Relaxed structures from a DFT study of an adlayer of NH on Ni(111)

They can include metastable forms and reference structures, such as a clean host or a free molecule. Learned potentials proposed many of the starting structures, and made any amorphous part.

A slab (H14N14Ni64, net moment 30.1 μB), relaxed in rev-vdW-DF2 with the first 32 atoms held:
92
Lattice="9.8909 0 0 -4.9455 8.5658 0 0 0 22.5" pbc="T T F"
Ni 0 0 6
Ni 2.473 0 6
Ni 4.946 0 6
Ni 7.418 0 6
Ni -1.236 2.141 6
Ni 1.236 2.141 6
Ni 3.709 2.141 6
Ni 6.182 2.141 6
Ni -2.473 4.283 6
Ni 0 4.283 6
Ni 2.473 4.283 6
Ni 4.946 4.283 6
Ni -3.709 6.424 6
Ni -1.236 6.424 6
Ni 1.236 6.424 6
Ni 3.709 6.424 6
Ni 0 1.428 8.019
Ni 2.473 1.428 8.019
Ni 4.946 1.428 8.019
Ni 7.418 1.428 8.019
Ni -1.236 3.569 8.019
Ni 1.236 3.569 8.019
Ni 3.709 3.569 8.019
Ni 6.182 3.569 8.019
Ni -2.473 5.71 8.019
Ni 0 5.71 8.019
Ni 2.473 5.71 8.019
Ni 4.946 5.71 8.019
Ni -3.709 7.852 8.019
Ni -1.236 7.852 8.019
Ni 1.236 7.852 8.019
Ni 3.709 7.852 8.019
Ni 1.231 0.698 10.012
Ni 3.72 0.698 10.013
Ni -0.013 2.854 10.013
Ni 2.476 2.853 9.98
Ni 4.964 2.853 10.013
Ni -1.247 5.003 10.037
Ni 1.231 5.009 10.013
Ni 3.72 5.009 10.012
Ni 6.198 5.003 10.037
Ni -2.47 7.121 10.036
Ni 6.188 0.71 10.061
Ni 8.654 0.71 10.061
Ni 7.421 2.856 10.07
Ni 0.001 7.135 10.07
Ni 2.476 7.14 10.061
Ni 4.951 7.135 10.069
Ni 1.282 2.162 12.012
Ni 3.675 2.161 12.012
Ni 2.478 4.233 12.012
Ni 2.478 0.044 12.063
Ni 0.044 4.257 12.064
Ni 4.91 4.256 12.063
Ni 0.014 0.028 12.192
Ni 4.942 0.027 12.194
Ni -1.2 2.131 12.194
Ni 6.156 2.13 12.194
Ni 7.423 4.267 12.21
Ni -1.22 6.428 12.21
Ni 1.263 6.398 12.194
Ni 3.692 6.397 12.192
Ni 6.176 6.427 12.208
Ni 2.477 8.563 12.218
N 0.171 1.52 13.223
N 4.784 1.52 13.225
N 2.478 2.852 13.164
N -1.118 3.576 13.241
N 6.072 3.575 13.239
N 2.477 5.516 13.223
N 0.053 5.604 13.241
N 4.902 5.604 13.237
N -3.639 7.942 13.237
N -1.297 7.944 13.239
N 7.423 1.446 13.295
N -2.468 5.708 13.286
N 1.222 7.838 13.296
N 3.733 7.838 13.291
H 2.477 2.853 14.197
H 7.42 1.425 14.328
H 0.2 1.538 14.253
H 4.754 1.538 14.255
H -1.105 3.578 14.272
H 6.057 3.577 14.271
H 2.477 5.481 14.254
H 0.057 5.591 14.272
H 4.895 5.59 14.268
H -2.469 5.708 14.319
H 3.714 7.849 14.323
H 1.24 7.851 14.328
H -3.63 7.955 14.268
H -1.306 7.956 14.271

A slab (H14N14Ni64, net moment 29.8 μB), relaxed in rev-vdW-DF2 with the first 32 atoms held:
92
Lattice="9.8909 0 0 -4.9455 8.5658 0 0 0 22.5" pbc="T T F"
Ni 0 0 6
Ni 2.473 0 6
Ni 4.946 0 6
Ni 7.418 0 6
Ni -1.236 2.141 6
Ni 1.236 2.141 6
Ni 3.709 2.141 6
Ni 6.182 2.141 6
Ni -2.473 4.283 6
Ni 0 4.283 6
Ni 2.473 4.283 6
Ni 4.946 4.283 6
Ni -3.709 6.424 6
Ni -1.236 6.424 6
Ni 1.236 6.424 6
Ni 3.709 6.424 6
Ni 0 1.428 8.019
Ni 2.473 1.428 8.019
Ni 4.946 1.428 8.019
Ni 7.418 1.428 8.019
Ni -1.236 3.569 8.019
Ni 1.236 3.569 8.019
Ni 3.709 3.569 8.019
Ni 6.182 3.569 8.019
Ni -2.473 5.71 8.019
Ni 0 5.71 8.019
Ni 2.473 5.71 8.019
Ni 4.946 5.71 8.019
Ni -3.709 7.852 8.019
Ni -1.236 7.852 8.019
Ni 1.236 7.852 8.019
Ni 3.709 7.852 8.019
Ni 1.239 0.695 9.998
Ni 3.726 0.717 10.027
Ni 8.643 0.717 10.027
Ni -0.004 2.853 10.014
Ni 2.483 2.853 10.013
Ni -1.252 4.999 10.029
Ni 1.239 5 10.021
Ni 3.731 4.999 10.028
Ni 6.185 4.975 10.044
Ni -2.47 7.132 10.03
Ni -0.001 7.141 10.046
Ni 2.479 7.142 10.046
Ni 4.949 7.131 10.03
Ni 6.185 0.714 10.072
Ni 4.953 2.855 10.064
Ni 7.417 2.855 10.065
Ni 1.241 2.188 12.017
Ni 0.057 4.246 12.059
Ni 2.426 4.246 12.058
Ni 1.241 6.42 12.139
Ni -3.703 6.469 12.081
Ni -4.879 8.542 12.065
Ni -2.528 8.543 12.066
Ni -1.202 2.137 12.161
Ni 3.685 2.137 12.161
Ni 6.187 2.147 12.212
Ni -2.45 4.278 12.231
Ni 4.934 4.278 12.23
Ni -1.235 6.42 12.158
Ni 3.719 6.42 12.156
Ni -0.017 8.551 12.198
Ni 2.5 8.551 12.198
N 0.117 1.405 13.159
N 2.365 1.405 13.159
N -1.093 3.566 13.241
N 3.576 3.567 13.239
N 0.036 5.618 13.197
N 2.447 5.619 13.194
N -2.519 5.793 13.236
N 5.003 5.793 13.234
N -1.365 7.864 13.232
N 3.848 7.863 13.23
N 4.913 1.424 13.275
N 7.461 1.424 13.275
N 6.187 3.58 13.324
N 1.242 7.827 13.281
H 0.109 1.409 14.187
H 2.373 1.41 14.188
H 0.048 5.623 14.227
H 2.434 5.622 14.224
H 4.917 1.424 14.307
H 7.455 1.423 14.307
H -1.052 3.55 14.272
H 3.532 3.55 14.27
H -2.521 5.818 14.266
H 5.003 5.816 14.264
H 1.24 7.791 14.315
H -1.354 7.883 14.265
H 3.835 7.879 14.263
H 6.185 3.534 14.358

A slab (H14N14Ni64, net moment 30.2 μB), relaxed in rev-vdW-DF2 with the first 32 atoms held:
92
Lattice="9.8909 0 0 -4.9455 8.5658 0 0 0 22.5" pbc="T T F"
Ni 0 0 6
Ni 2.473 0 6
Ni 4.946 0 6
Ni 7.418 0 6
Ni -1.236 2.141 6
Ni 1.236 2.141 6
Ni 3.709 2.141 6
Ni 6.182 2.141 6
Ni -2.473 4.283 6
Ni 0 4.283 6
Ni 2.473 4.283 6
Ni 4.946 4.283 6
Ni -3.709 6.424 6
Ni -1.236 6.424 6
Ni 1.236 6.424 6
Ni 3.709 6.424 6
Ni 0 1.428 8.019
Ni 2.473 1.428 8.019
Ni 4.946 1.428 8.019
Ni 7.418 1.428 8.019
Ni -1.236 3.569 8.019
Ni 1.236 3.569 8.019
Ni 3.709 3.569 8.019
Ni 6.182 3.569 8.019
Ni -2.473 5.71 8.019
Ni 0 5.71 8.019
Ni 2.473 5.71 8.019
Ni 4.946 5.71 8.019
Ni -3.709 7.852 8.019
Ni -1.236 7.852 8.019
Ni 1.236 7.852 8.019
Ni 3.709 7.852 8.019
Ni 1.242 0.699 10.008
Ni 8.657 0.686 9.989
Ni 0.017 2.862 9.976
Ni 2.496 2.862 10.036
Ni 7.398 2.866 9.989
Ni -1.244 5.005 10.008
Ni 1.256 5.009 10.036
Ni 6.154 4.996 10.035
Ni -2.481 7.13 10.037
Ni 4.934 7.11 10.035
Ni 3.722 0.717 10.054
Ni 6.194 0.717 10.062
Ni 4.949 2.853 10.078
Ni 3.699 4.987 10.105
Ni 0.011 7.143 10.053
Ni 2.476 7.137 10.077
Ni -1.164 2.177 11.877
Ni 1.172 2.083 12.016
Ni -0.078 4.246 12.016
Ni -0.008 0.045 12.059
Ni -2.433 4.244 12.059
Ni -1.232 6.417 12.118
Ni -2.472 8.564 12.119
Ni 4.983 0.016 12.187
Ni 7.463 0.072 12.223
Ni 3.709 2.138 12.211
Ni 6.271 2.135 12.224
Ni 4.933 4.252 12.243
Ni 1.239 6.416 12.208
Ni 3.682 6.42 12.242
Ni 6.171 6.412 12.172
Ni 2.356 4.209 12.312
N 2.345 1.432 13.189
N 7.735 1.605 13.22
N 0.894 3.365 13.209
N -2.428 5.62 13.195
N -0.054 5.589 13.186
N -1.239 7.844 13.226
N -3.76 7.927 13.195
N 4.992 1.439 13.3
N 3.666 3.539 13.343
N 6.31 3.583 13.258
N 2.431 5.679 13.341
N 4.956 5.71 13.298
N 1.275 7.876 13.297
N 3.79 7.947 13.256
H 2.312 1.425 14.219
H 0.86 3.345 14.237
H -2.403 5.626 14.226
H -0.076 5.569 14.216
H -3.744 7.948 14.226
H 4.98 1.38 14.333
H 7.696 1.581 14.251
H 6.338 3.591 14.288
H 4.979 5.724 14.331
H -1.255 7.837 14.258
H 1.219 7.897 14.33
H 3.811 7.969 14.286
H 3.71 3.482 14.375
H 2.402 5.747 14.372
